Relaxed structures from a DFT study of the etch step (*O)3SiF + SF4(g) → (*O)2SiF2 + *OSF3 (SF4 breaking the Si-O back bond) on α-cristobalite SiO2(101) with 4.9 single silanols per nm²

They can include metastable forms, forms that only their symmetry keeps from distorting, and reference structures, such as a clean host or a free molecule. Many lattices were held, and may come from another functional. Learned potentials proposed many of the starting structures, and made any amorphous part.

A slab (5 F, 15 H, 63 O, 1 S and 32 Si atoms), relaxed in r2SCAN+rVV10 with the first 40 atoms held:
116
Lattice="12.8567 0 0 -2.0524 12.6918 0 0 0 25" pbc="T T F"
H 7.08 2.814 6
H 3.353 5.987 6
H -0.375 9.16 6
H 8.755 12.333 6
H 1.73 0.184 6.474
H 10.859 3.357 6.474
H 7.132 6.53 6.474
H 3.405 9.703 6.474
O 5.86 1.102 7.332
O 2.133 4.275 7.332
O 11.262 7.448 7.332
O 7.535 10.621 7.332
Si 6.589 2.542 7.355
Si 2.862 5.715 7.355
Si -0.866 8.888 7.355
Si 8.264 12.061 7.355
Si 2.254 0.295 7.843
O 9.267 0.518 7.774
Si 11.383 3.467 7.843
O 5.539 3.691 7.774
Si 7.656 6.64 7.843
O 1.812 6.864 7.774
Si 3.929 9.813 7.843
O 10.941 10.037 7.774
O 0 2.816 7.898
O 9.129 5.989 7.898
O 5.402 9.162 7.898
O 1.675 12.335 7.898
Si 5.232 0.017 8.345
O 2.383 1.84 8.29
Si 1.505 3.19 8.345
O 11.512 5.013 8.29
Si 10.634 6.363 8.345
O 7.785 8.186 8.29
Si 6.907 9.536 8.345
O 4.058 11.358 8.29
O 7.806 2.577 8.414
O 4.078 5.75 8.414
O 0.351 8.923 8.414
O 9.481 12.096 8.414
Si 9.108 1.72 8.85
Si 5.378 4.894 8.846
Si 10.778 11.238 8.847
O 10.408 2.677 8.867
O 6.681 5.848 8.866
Si 1.648 8.064 8.851
O 2.953 9.02 8.868
O -0.771 12.189 8.867
O 5.239 0.628 9.844
O 1.555 3.832 9.823
O 10.652 7.005 9.825
O 6.94 10.168 9.829
O 8.94 1.135 10.349
O 5.179 4.309 10.336
O 1.439 7.485 10.344
O 10.553 10.659 10.335
O 0.154 2.113 11.211
Si 4.634 0.397 11.323
Si 0.906 3.547 11.268
O 9.249 5.349 11.287
Si 10.032 6.767 11.295
O 5.495 8.522 11.28
Si 6.32 9.913 11.291
O 1.829 11.657 11.356
O -0.14 4.725 11.616
O 5.306 11.126 11.645
O 3.627 1.598 11.695
O 9.018 7.965 11.66
Si 5.712 4.514 11.849
Si -1.743 10.832 11.842
Si 9.483 1.358 11.86
Si 1.965 7.633 11.868
O 7.174 3.854 12.026
O 3.448 7.011 12.014
O -0.283 10.154 11.962
O 10.944 0.72 12.083
O 9.586 2.921 12.235
O 5.86 6.077 12.23
O -1.577 12.391 12.24
Si 12.495 1.075 12.35
O 2.086 9.187 12.312
O 5.843 0.434 12.404
O 2.057 3.563 12.402
Si 8.699 4.268 12.357
O 11.227 6.766 12.381
Si 4.975 7.418 12.351
O 7.485 9.931 12.404
Si 1.226 10.558 12.378
Si 5.123 12.293 12.735
O 8.441 0.592 12.845
Si 3.407 2.768 12.803
O 4.673 3.77 12.83
Si -0.347 5.859 12.758
O 0.954 6.824 12.836
Si 8.819 9.099 12.81
O 10.095 10.089 12.848
O -0.16 1.76 13.814
O 1.331 11.233 13.85
O 8.745 4.856 13.871
O 5.206 7.962 13.867
H 4.83 8.811 14.119
H 0.715 1.671 14.215
O -0.698 5.158 14.18
F 4.95 11.619 14.157
O 3.116 2.165 14.279
H -0.399 4.252 14.318
H 9.612 5.027 14.262
O 8.668 8.47 14.288
H 7.839 8.02 14.484
H 1.04 10.728 14.613
H 3.888 1.914 14.8
F 5.949 2.214 15.202
S 7.657 2.377 15.276
F 9.288 2.473 15.552
F 7.658 1.039 16.075
F 7.434 3.392 16.433

A slab (5 F, 15 H, 63 O, 1 S and 32 Si atoms), relaxed in r2SCAN+rVV10 with the first 40 atoms held:
116
Lattice="12.8567 0 0 -2.0524 12.6918 0 0 0 25" pbc="T T F"
H 7.08 2.814 6
H 3.353 5.987 6
H -0.375 9.16 6
H 8.755 12.333 6
H 1.73 0.184 6.474
H 10.859 3.357 6.474
H 7.132 6.53 6.474
H 3.405 9.703 6.474
O 5.86 1.102 7.332
O 2.133 4.275 7.332
O 11.262 7.448 7.332
O 7.535 10.621 7.332
Si 6.589 2.542 7.355
Si 2.862 5.715 7.355
Si -0.866 8.888 7.355
Si 8.264 12.061 7.355
Si 2.254 0.295 7.843
O 9.267 0.518 7.774
Si 11.383 3.467 7.843
O 5.539 3.691 7.774
Si 7.656 6.64 7.843
O 1.812 6.864 7.774
Si 3.929 9.813 7.843
O 10.941 10.037 7.774
O 0 2.816 7.898
O 9.129 5.989 7.898
O 5.402 9.162 7.898
O 1.675 12.335 7.898
Si 5.232 0.017 8.345
O 2.383 1.84 8.29
Si 1.505 3.19 8.345
O 11.512 5.013 8.29
Si 10.634 6.363 8.345
O 7.785 8.186 8.29
Si 6.907 9.536 8.345
O 4.058 11.358 8.29
O 7.806 2.577 8.414
O 4.078 5.75 8.414
O 0.351 8.923 8.414
O 9.481 12.096 8.414
Si 10.772 11.239 8.847
Si 9.105 1.715 8.857
O 10.411 2.665 8.856
Si 5.374 4.892 8.85
O 6.677 5.848 8.863
Si 1.645 8.059 8.852
O 2.95 9.019 8.87
O -0.769 12.181 8.867
O 1.614 3.921 9.775
O 10.703 7.049 9.803
O 5.25 0.567 9.876
O 6.924 10.137 9.851
O 5.174 4.293 10.338
O 1.421 7.443 10.329
O 10.475 10.702 10.337
O 8.952 1.149 10.374
O 0.374 2.13 11.126
Si 1.003 3.613 11.224
O 9.025 5.625 11.189
Si 4.553 0.31 11.307
Si 10.026 6.887 11.252
O 5.456 8.536 11.348
Si 6.324 9.902 11.325
O 1.674 11.608 11.273
O 3.614 1.571 11.649
O -0.127 4.698 11.586
O 9.172 8.196 11.609
O 5.398 11.187 11.702
Si 9.633 1.621 11.77
O 9.778 3.23 11.786
Si 5.737 4.485 11.846
Si 11.04 10.894 11.836
Si 1.9 7.603 11.865
O -0.424 10.089 11.925
O 11.073 0.927 11.974
O 7.224 3.88 11.982
O 3.397 7.035 12.041
Si 8.736 4.402 12.204
O 5.804 6.051 12.232
O -1.511 12.439 12.186
Si 12.634 1.163 12.277
O 2.176 3.689 12.336
O 1.916 9.158 12.288
Si 1.073 10.526 12.325
O 11.174 6.692 12.369
Si 4.932 7.398 12.39
O 5.645 0.183 12.522
O 7.445 9.899 12.476
Si 3.427 2.753 12.747
Si -0.388 5.805 12.74
O 4.76 3.657 12.841
O 0.902 6.778 12.835
Si 8.846 9.187 12.848
O 10.007 10.306 12.923
O 8.694 1.192 13.037
Si 4.556 11.674 12.965
F 3.76 10.41 13.51
O 0.005 1.865 13.731
O 8.901 4.841 13.754
O 1.115 11.279 13.772
O 5.162 7.881 13.923
H 0.914 1.839 14.074
H 9.795 4.999 14.088
O -0.751 5.07 14.142
O 2.993 2.09 14.174
H 4.686 8.669 14.204
H -0.443 4.161 14.258
O 8.779 8.455 14.281
F 5.336 12.026 14.288
H 3.423 1.264 14.423
F 10.176 2.338 14.471
H 8.006 7.919 14.482
H 0.878 10.761 14.546
F 7.925 12.645 14.531
S 9.085 1.229 14.723
F 9.596 1.229 16.331

A slab (5 F, 15 H, 63 O, 1 S and 32 Si atoms), relaxed in r2SCAN+rVV10 with the first 40 atoms held:
116
Lattice="12.8567 0 0 -2.0524 12.6918 0 0 0 25" pbc="T T F"
H 7.08 2.814 6
H 3.353 5.987 6
H -0.375 9.16 6
H 8.755 12.333 6
H 1.73 0.184 6.474
H 10.859 3.357 6.474
H 7.132 6.53 6.474
H 3.405 9.703 6.474
O 5.86 1.102 7.332
O 2.133 4.275 7.332
O 11.262 7.448 7.332
O 7.535 10.621 7.332
Si 6.589 2.542 7.355
Si 2.862 5.715 7.355
Si -0.866 8.888 7.355
Si 8.264 12.061 7.355
Si 2.254 0.295 7.843
O 9.267 0.518 7.774
Si 11.383 3.467 7.843
O 5.539 3.691 7.774
Si 7.656 6.64 7.843
O 1.812 6.864 7.774
Si 3.929 9.813 7.843
O 10.941 10.037 7.774
O 0 2.816 7.898
O 9.129 5.989 7.898
O 5.402 9.162 7.898
O 1.675 12.335 7.898
Si 5.232 0.017 8.345
O 2.383 1.84 8.29
Si 1.505 3.19 8.345
O 11.512 5.013 8.29
Si 10.634 6.363 8.345
O 7.785 8.186 8.29
Si 6.907 9.536 8.345
O 4.058 11.358 8.29
O 7.806 2.577 8.414
O 4.078 5.75 8.414
O 0.351 8.923 8.414
O 9.481 12.096 8.414
Si 9.11 1.722 8.849
Si 1.648 8.065 8.849
O 10.409 2.679 8.865
Si 5.378 4.891 8.855
O 6.68 5.849 8.865
O 2.954 9.018 8.869
Si 10.777 11.237 8.852
O -0.773 12.189 8.867
O 5.259 0.632 9.838
O 1.54 3.837 9.821
O 10.672 7.015 9.818
O 6.903 10.161 9.836
O 1.428 7.485 10.341
O 10.546 10.663 10.342
O 8.943 1.155 10.352
O 5.194 4.307 10.351
O 0.135 2.136 11.233
O 9.196 5.354 11.204
Si 4.602 0.399 11.291
Si 0.887 3.57 11.267
Si 9.993 6.763 11.253
O 5.48 8.529 11.327
Si 6.277 9.939 11.305
O 1.754 11.682 11.291
O 3.591 1.616 11.615
O -0.153 4.761 11.605
O 8.981 7.97 11.591
O 5.275 11.158 11.66
Si 9.447 1.393 11.874
Si 5.681 4.515 11.885
Si 1.925 7.676 11.866
Si 11.072 10.839 11.864
O -0.317 10.189 12.008
O 10.909 0.764 12.127
O 7.159 3.912 12.12
O 3.393 7.042 12.067
O 9.568 2.961 12.239
O 5.789 6.084 12.253
O 2.048 9.229 12.29
O -1.638 12.4 12.261
O 5.769 0.429 12.416
Si 12.465 1.102 12.376
O 2.048 3.614 12.392
Si 8.7 4.318 12.354
O 11.153 6.757 12.383
Si 4.923 7.437 12.391
O 7.46 9.961 12.404
Si 1.201 10.608 12.374
Si -0.391 5.888 12.745
O 8.381 0.644 12.828
Si 3.362 2.742 12.76
O 4.643 3.726 12.843
O 0.886 6.887 12.838
Si 8.766 9.075 12.761
O 10.046 10.062 12.844
Si 5.078 12.327 12.756
O -0.156 1.788 13.834
O 8.919 5.022 13.81
O 1.364 11.299 13.83
O 4.992 8.028 13.905
H 0.751 1.744 14.174
O 2.997 2.026 14.175
H 9.815 4.962 14.172
O -0.736 5.185 14.172
O 8.438 8.337 14.169
F 4.922 11.681 14.184
H 8.709 7.416 14.265
H 5.858 8.25 14.271
H 3.434 1.192 14.381
H -0.337 4.327 14.357
H 1.571 10.699 14.564
F 2.959 6.013 15.174
S 2.513 7.599 15.278
F 2.001 9.235 15.6
F 1.216 7.149 16.012
F 3.469 7.759 16.49

A slab (5 F, 15 H, 63 O, 1 S and 32 Si atoms), relaxed in r2SCAN+rVV10 with the first 40 atoms held:
116
Lattice="12.8567 0 0 -2.0524 12.6918 0 0 0 25" pbc="T T F"
H 7.08 2.814 6
H 3.353 5.987 6
H -0.375 9.16 6
H 8.755 12.333 6
H 1.73 0.184 6.474
H 10.859 3.357 6.474
H 7.132 6.53 6.474
H 3.405 9.703 6.474
O 5.86 1.102 7.332
O 2.133 4.275 7.332
O 11.262 7.448 7.332
O 7.535 10.621 7.332
Si 6.589 2.542 7.355
Si 2.862 5.715 7.355
Si -0.866 8.888 7.355
Si 8.264 12.061 7.355
Si 2.254 0.295 7.843
O 9.267 0.518 7.774
Si 11.383 3.467 7.843
O 5.539 3.691 7.774
Si 7.656 6.64 7.843
O 1.812 6.864 7.774
Si 3.929 9.813 7.843
O 10.941 10.037 7.774
O 0 2.816 7.898
O 9.129 5.989 7.898
O 5.402 9.162 7.898
O 1.675 12.335 7.898
Si 5.232 0.017 8.345
O 2.383 1.84 8.29
Si 1.505 3.19 8.345
O 11.512 5.013 8.29
Si 10.634 6.363 8.345
O 7.785 8.186 8.29
Si 6.907 9.536 8.345
O 4.058 11.358 8.29
O 7.806 2.577 8.414
O 4.078 5.75 8.414
O 0.351 8.923 8.414
O 9.481 12.096 8.414
Si 9.108 1.724 8.845
Si 10.777 11.235 8.849
O 10.411 2.676 8.868
Si 5.373 4.891 8.851
O 6.681 5.842 8.866
Si 1.652 8.066 8.851
O 2.953 9.024 8.865
O -0.774 12.19 8.868
O 5.279 0.638 9.834
O 1.519 3.837 9.823
O 10.693 6.991 9.829
O 6.913 10.169 9.833
O 5.14 4.3 10.336
O 1.467 7.495 10.348
O 10.546 10.64 10.331
O 8.935 1.158 10.352
O 9.21 5.333 11.208
Si 4.636 0.39 11.288
O 0.178 2.13 11.275
Si 0.905 3.582 11.291
Si 10.037 6.726 11.276
O 5.546 8.491 11.314
Si 6.319 9.909 11.311
O 1.792 11.671 11.276
O 3.617 1.591 11.625
O 9.025 7.938 11.607
O -0.144 4.743 11.672
O 5.309 11.117 11.699
Si 5.687 4.482 11.85
Si 11.098 10.803 11.843
Si 9.457 1.381 11.864
Si 1.979 7.674 11.875
O 7.16 3.829 11.969
O -0.283 10.163 11.966
O 10.922 0.747 12.099
O 3.45 7.043 12.063
O 5.833 6.039 12.239
O -1.615 12.368 12.226
O 9.563 2.937 12.287
Si 8.666 4.29 12.32
O 2.101 9.235 12.294
Si 1.229 10.59 12.339
O 5.808 0.408 12.41
Si 12.483 1.06 12.354
O 2.099 3.617 12.377
O 11.177 6.7 12.418
Si 4.985 7.41 12.396
O 7.516 9.947 12.394
O 8.419 0.617 12.845
Si 3.39 2.728 12.76
O 4.685 3.692 12.848
Si -0.326 5.892 12.816
O 0.929 6.909 12.824
Si 8.809 9.048 12.767
O 10.095 10.032 12.848
Si 5.108 12.301 12.771
O 8.779 5.02 13.767
O 1.347 11.322 13.794
O -0.204 1.662 13.866
O 5.097 8.004 13.896
H 0.698 1.831 14.181
O 3.007 2.011 14.172
O 8.475 8.321 14.179
F 4.941 11.702 14.219
H 3.391 1.142 14.338
O -0.407 5.284 14.303
H 8.757 7.402 14.273
H 5.978 8.179 14.25
H 9.232 4.521 14.466
H 11.779 4.635 14.548
H 1.437 10.76 14.568
S 10.413 1.688 15.292
F 10.42 3.499 15.318
F 10.422 0.072 15.46
F 9.118 1.782 16.151
F 11.465 1.801 16.423

A slab (5 F, 15 H, 63 O, 1 S and 32 Si atoms), relaxed in r2SCAN+rVV10 with the first 40 atoms held:
116
Lattice="12.8567 0 0 -2.0524 12.6918 0 0 0 25" pbc="T T F"
H 7.08 2.814 6
H 3.353 5.987 6
H -0.375 9.16 6
H 8.755 12.333 6
H 1.73 0.184 6.474
H 10.859 3.357 6.474
H 7.132 6.53 6.474
H 3.405 9.703 6.474
O 5.86 1.102 7.332
O 2.133 4.275 7.332
O 11.262 7.448 7.332
O 7.535 10.621 7.332
Si 6.589 2.542 7.355
Si 2.862 5.715 7.355
Si -0.866 8.888 7.355
Si 8.264 12.061 7.355
Si 2.254 0.295 7.843
O 9.267 0.518 7.774
Si 11.383 3.467 7.843
O 5.539 3.691 7.774
Si 7.656 6.64 7.843
O 1.812 6.864 7.774
Si 3.929 9.813 7.843
O 10.941 10.037 7.774
O 0 2.816 7.898
O 9.129 5.989 7.898
O 5.402 9.162 7.898
O 1.675 12.335 7.898
Si 5.232 0.017 8.345
O 2.383 1.84 8.29
Si 1.505 3.19 8.345
O 11.512 5.013 8.29
Si 10.634 6.363 8.345
O 7.785 8.186 8.29
Si 6.907 9.536 8.345
O 4.058 11.358 8.29
O 7.806 2.577 8.414
O 4.078 5.75 8.414
O 0.351 8.923 8.414
O 9.481 12.096 8.414
Si 10.779 11.239 8.848
Si 9.109 1.722 8.851
O 10.411 2.677 8.865
Si 5.378 4.893 8.857
O 6.682 5.847 8.866
Si 1.644 8.064 8.851
O 2.953 9.016 8.869
O -0.771 12.19 8.867
O 5.269 0.621 9.843
O 1.55 3.836 9.82
O 10.679 7.009 9.819
O 6.913 10.146 9.844
O 1.387 7.49 10.337
O 10.553 10.668 10.34
O 8.939 1.162 10.357
O 5.188 4.331 10.362
O 0.168 2.092 11.203
O 9.236 5.305 11.194
Si 4.633 0.353 11.299
Si 0.9 3.536 11.26
Si 10.019 6.722 11.256
O 5.482 8.474 11.279
Si 6.294 9.874 11.312
O 1.809 11.621 11.289
O 3.603 1.547 11.641
O -0.162 4.697 11.613
O 8.99 7.911 11.61
O 5.294 11.09 11.695
Si 9.456 1.372 11.879
Si 5.678 4.506 11.898
O 3.394 6.974 11.95
Si 1.921 7.617 11.859
Si 11.09 10.832 11.857
O -0.3 10.174 11.99
O 10.925 0.75 12.102
O 7.162 3.906 12.099
O 9.558 2.931 12.286
O 5.767 6.057 12.345
O 2.046 9.165 12.322
O -1.619 12.385 12.282
O 5.801 0.38 12.423
Si 12.479 1.086 12.36
O 2.066 3.57 12.381
Si 8.703 4.299 12.355
O 11.181 6.721 12.38
Si 4.893 7.419 12.367
O 7.476 9.877 12.414
Si 1.225 10.554 12.359
O 8.412 0.589 12.829
Si 3.373 2.697 12.76
O 4.656 3.675 12.841
Si -0.379 5.831 12.752
O 0.91 6.806 12.831
Si 8.812 9.035 12.763
O 10.065 10.051 12.827
Si 5.109 12.275 12.769
O -0.157 1.807 13.807
O 8.88 5.041 13.798
O 4.935 8.174 13.787
O 1.376 11.28 13.812
H 0.744 1.761 14.161
O 3.001 2.003 14.187
H 9.771 5.026 14.178
O -0.741 5.119 14.17
H 8.565 7.355 14.224
O 8.651 8.318 14.214
F 4.948 11.655 14.214
H -0.434 4.212 14.298
H 3.428 1.162 14.391
H 5.194 7.786 14.632
H 1.498 10.717 14.581
F 7.713 11.113 15.556
S 6.857 9.717 15.81
F 6.013 8.262 16.272
F 7.958 9.274 16.814
F 5.926 10.486 16.797

A slab (5 F, 15 H, 63 O, 1 S and 32 Si atoms), relaxed in r2SCAN+rVV10 with the first 40 atoms held:
116
Lattice="12.8567 0 0 -2.0524 12.6918 0 0 0 25" pbc="T T F"
H 7.08 2.814 6
H 3.353 5.987 6
H -0.375 9.16 6
H 8.755 12.333 6
H 1.73 0.184 6.474
H 10.859 3.357 6.474
H 7.132 6.53 6.474
H 3.405 9.703 6.474
O 5.86 1.102 7.332
O 2.133 4.275 7.332
O 11.262 7.448 7.332
O 7.535 10.621 7.332
Si 6.589 2.542 7.355
Si 2.862 5.715 7.355
Si -0.866 8.888 7.355
Si 8.264 12.061 7.355
Si 2.254 0.295 7.843
O 9.267 0.518 7.774
Si 11.383 3.467 7.843
O 5.539 3.691 7.774
Si 7.656 6.64 7.843
O 1.812 6.864 7.774
Si 3.929 9.813 7.843
O 10.941 10.037 7.774
O 0 2.816 7.898
O 9.129 5.989 7.898
O 5.402 9.162 7.898
O 1.675 12.335 7.898
Si 5.232 0.017 8.345
O 2.383 1.84 8.29
Si 1.505 3.19 8.345
O 11.512 5.013 8.29
Si 10.634 6.363 8.345
O 7.785 8.186 8.29
Si 6.907 9.536 8.345
O 4.058 11.358 8.29
O 7.806 2.577 8.414
O 4.078 5.75 8.414
O 0.351 8.923 8.414
O 9.481 12.096 8.414
Si 9.111 1.724 8.848
O 10.41 2.679 8.865
Si 5.378 4.891 8.854
O 6.68 5.848 8.866
Si 1.649 8.064 8.854
O 2.953 9.02 8.867
Si 10.778 11.237 8.852
O -0.773 12.19 8.867
O 5.232 0.637 9.839
O 1.534 3.846 9.814
O 10.673 7.017 9.816
O 6.908 10.163 9.835
O 1.446 7.486 10.348
O 10.547 10.664 10.343
O 8.946 1.164 10.355
O 5.201 4.298 10.35
O 0.15 2.131 11.231
O 9.195 5.348 11.189
Si 9.993 6.758 11.249
Si 4.584 0.396 11.297
Si 0.881 3.576 11.258
O 5.482 8.508 11.299
Si 6.279 9.914 11.298
O 1.763 11.665 11.301
O -0.174 4.75 11.599
O 8.976 7.963 11.585
O 3.577 1.603 11.661
O 5.271 11.13 11.661
Si 9.46 1.401 11.874
Si 5.692 4.511 11.881
Si 1.935 7.659 11.884
Si 11.069 10.837 11.867
O -0.319 10.191 12.013
O 10.918 0.772 12.131
O 7.167 3.901 12.133
O 3.406 7.033 12.086
O 5.801 6.075 12.25
O 9.571 2.964 12.259
O 2.058 9.219 12.294
O -1.64 12.395 12.266
O 5.78 0.428 12.396
Si 12.477 1.104 12.379
O 2.057 3.639 12.364
Si 8.708 4.326 12.355
O 11.149 6.754 12.38
Si 4.937 7.435 12.396
O 7.455 9.946 12.404
Si 1.201 10.585 12.381
Si -0.396 5.88 12.742
Si 5.086 12.321 12.723
O 8.39 0.632 12.818
Si 3.351 2.764 12.776
O 0.886 6.864 12.827
Si 8.765 9.064 12.759
O 10.04 10.057 12.841
O 4.669 3.708 12.85
O -0.14 1.794 13.834
O 8.925 5.065 13.792
O 5.055 8.046 13.89
O 1.299 11.245 13.859
H 0.765 1.745 14.18
O 2.947 2.147 14.217
H 9.808 4.97 14.18
O -0.756 5.165 14.16
H 8.709 7.396 14.25
H 5.938 8.22 14.237
O 8.442 8.321 14.166
F 4.914 11.723 14.182
H -0.367 4.299 14.334
H 1.97 10.926 14.467
H 3.593 1.62 14.711
F 8.079 2.585 15.317
S 6.623 1.821 15.356
F 5.088 1.062 15.609
F 6.017 3.079 16.038
F 7.113 1.021 16.592

A slab (5 F, 15 H, 63 O, 1 S and 32 Si atoms), relaxed in r2SCAN+rVV10 with the first 40 atoms held:
116
Lattice="12.8567 0 0 -2.0524 12.6918 0 0 0 25" pbc="T T F"
H 7.08 2.814 6
H 3.353 5.987 6
H -0.375 9.16 6
H 8.755 12.333 6
H 1.73 0.184 6.474
H 10.859 3.357 6.474
H 7.132 6.53 6.474
H 3.405 9.703 6.474
O 5.86 1.102 7.332
O 2.133 4.275 7.332
O 11.262 7.448 7.332
O 7.535 10.621 7.332
Si 6.589 2.542 7.355
Si 2.862 5.715 7.355
Si -0.866 8.888 7.355
Si 8.264 12.061 7.355
Si 2.254 0.295 7.843
O 9.267 0.518 7.774
Si 11.383 3.467 7.843
O 5.539 3.691 7.774
Si 7.656 6.64 7.843
O 1.812 6.864 7.774
Si 3.929 9.813 7.843
O 10.941 10.037 7.774
O 0 2.816 7.898
O 9.129 5.989 7.898
O 5.402 9.162 7.898
O 1.675 12.335 7.898
Si 5.232 0.017 8.345
O 2.383 1.84 8.29
Si 1.505 3.19 8.345
O 11.512 5.013 8.29
Si 10.634 6.363 8.345
O 7.785 8.186 8.29
Si 6.907 9.536 8.345
O 4.058 11.358 8.29
O 7.806 2.577 8.414
O 4.078 5.75 8.414
O 0.351 8.923 8.414
O 9.481 12.096 8.414
Si 1.646 8.062 8.849
Si 10.773 11.236 8.846
Si 9.102 1.715 8.858
O 10.412 2.66 8.859
Si 5.377 4.892 8.854
O 6.68 5.844 8.86
O 2.955 9.016 8.87
O -0.772 12.183 8.866
O 1.592 3.89 9.793
O 10.726 7.089 9.781
O 6.915 10.154 9.836
O 5.241 0.575 9.872
O 5.2 4.301 10.35
O 1.425 7.455 10.329
O 10.48 10.676 10.328
O 8.944 1.187 10.403
O 9.05 5.668 11.118
O 0.349 2.134 11.213
Si 10.053 6.931 11.229
O 5.681 8.26 11.204
Si 4.593 0.266 11.323
Si 1.041 3.592 11.272
Si 6.306 9.75 11.269
O 1.737 11.554 11.285
O 9.174 8.213 11.609
O 5.094 10.77 11.631
O 3.621 1.478 11.73
Si 9.687 1.697 11.75
O 9.858 3.289 11.747
O -0.059 4.701 11.664
Si 1.955 7.613 11.848
Si 11.065 10.866 11.822
O 7.304 3.861 11.942
Si 5.781 4.409 11.861
O -0.392 10.07 11.882
O 11.036 0.876 11.991
O 3.449 7.013 11.968
Si 8.793 4.459 12.143
O -1.507 12.418 12.147
Si 12.615 1.115 12.315
O 2.255 3.635 12.334
O 11.211 6.716 12.329
Si 4.99 7.317 12.338
O 2.016 9.163 12.286
Si 1.094 10.491 12.341
O 5.813 5.938 12.37
O 7.422 9.929 12.413
O 5.776 0.13 12.455
Si 3.481 2.682 12.816
O 4.859 3.522 12.837
Si -0.346 5.862 12.753
O 0.96 6.813 12.839
Si 8.819 9.221 12.827
O 10.01 10.307 12.906
Si 4.579 11.552 12.921
O 8.642 1.366 13.044
O 8.976 4.907 13.684
O 0.002 1.721 13.801
O 5.169 8.002 13.802
F 3.664 10.607 13.829
O 0.954 11.129 13.821
F 5.765 11.817 13.905
H 9.875 4.965 14.041
H 4.519 8.649 14.094
O -0.763 5.224 14.189
H 12.025 1.897 14.278
O 3.21 2.13 14.307
O 8.701 8.504 14.264
F 10.386 2.366 14.397
H 1.736 11.19 14.373
H 2.329 1.775 14.476
S 8.574 1.991 14.467
H -0.246 4.486 14.524
H 7.869 8.073 14.483
F 7.009 1.546 14.639
F 9.008 0.814 15.401

A slab (5 F, 15 H, 63 O, 1 S and 32 Si atoms), relaxed in r2SCAN+rVV10 with the first 40 atoms held:
116
Lattice="12.8567 0 0 -2.0524 12.6918 0 0 0 25" pbc="T T F"
H 7.08 2.814 6
H 3.353 5.987 6
H -0.375 9.16 6
H 8.755 12.333 6
H 1.73 0.184 6.474
H 10.859 3.357 6.474
H 7.132 6.53 6.474
H 3.405 9.703 6.474
O 5.86 1.102 7.332
O 2.133 4.275 7.332
O 11.262 7.448 7.332
O 7.535 10.621 7.332
Si 6.589 2.542 7.355
Si 2.862 5.715 7.355
Si -0.866 8.888 7.355
Si 8.264 12.061 7.355
Si 2.254 0.295 7.843
O 9.267 0.518 7.774
Si 11.383 3.467 7.843
O 5.539 3.691 7.774
Si 7.656 6.64 7.843
O 1.812 6.864 7.774
Si 3.929 9.813 7.843
O 10.941 10.037 7.774
O 0 2.816 7.898
O 9.129 5.989 7.898
O 5.402 9.162 7.898
O 1.675 12.335 7.898
Si 5.232 0.017 8.345
O 2.383 1.84 8.29
Si 1.505 3.19 8.345
O 11.512 5.013 8.29
Si 10.634 6.363 8.345
O 7.785 8.186 8.29
Si 6.907 9.536 8.345
O 4.058 11.358 8.29
O 7.806 2.577 8.414
O 4.078 5.75 8.414
O 0.351 8.923 8.414
O 9.481 12.096 8.414
Si 1.646 8.062 8.849
Si 10.773 11.236 8.846
Si 9.102 1.715 8.858
O 10.412 2.66 8.858
Si 5.376 4.892 8.855
O 6.68 5.844 8.861
O 2.954 9.017 8.87
O -0.773 12.183 8.866
O 1.594 3.892 9.792
O 10.723 7.089 9.782
O 6.911 10.159 9.833
O 5.242 0.573 9.872
O 1.429 7.457 10.33
O 10.48 10.669 10.325
O 8.949 1.184 10.403
O 5.198 4.303 10.352
O 9.049 5.673 11.128
O 0.356 2.138 11.216
Si 10.057 6.933 11.235
O 5.698 8.254 11.204
Si 4.593 0.265 11.322
Si 1.047 3.596 11.273
Si 6.306 9.751 11.265
O 1.734 11.555 11.287
O 9.182 8.216 11.62
O 5.083 10.757 11.63
O 3.622 1.479 11.728
Si 9.697 1.697 11.746
O 9.862 3.29 11.736
O -0.054 4.704 11.667
Si 1.961 7.616 11.848
Si 11.068 10.862 11.817
O 7.306 3.858 11.935
Si 5.783 4.407 11.862
O -0.391 10.061 11.882
O 11.047 0.877 11.987
O 3.457 7.019 11.969
Si 8.794 4.455 12.142
O -1.496 12.415 12.13
Si 12.627 1.109 12.311
O 2.263 3.641 12.332
O 11.218 6.715 12.332
Si 4.999 7.317 12.338
O 2.021 9.165 12.288
Si 1.093 10.489 12.341
O 5.815 5.934 12.377
O 7.426 9.946 12.401
O 5.775 0.128 12.455
Si 3.484 2.682 12.815
O 4.864 3.517 12.839
Si -0.338 5.864 12.757
O 0.967 6.815 12.84
Si 8.818 9.234 12.828
O 10.014 10.314 12.908
Si 4.578 11.549 12.919
O 8.651 1.369 13.041
O 8.976 4.889 13.687
O 0.024 1.695 13.803
O 5.178 8.009 13.799
F 3.666 10.613 13.839
O 0.947 11.125 13.822
F 5.773 11.815 13.892
H 9.875 4.957 14.044
H 4.524 8.653 14.089
O -0.749 5.228 14.196
H 12.051 1.869 14.287
O 3.206 2.123 14.303
O 8.671 8.528 14.268
F 10.412 2.366 14.374
H 1.732 11.212 14.366
H 2.321 1.769 14.46
S 8.601 1.98 14.471
H -0.244 4.48 14.524
H 7.82 8.133 14.484
F 7.039 1.529 14.66
F 9.053 0.795 15.385
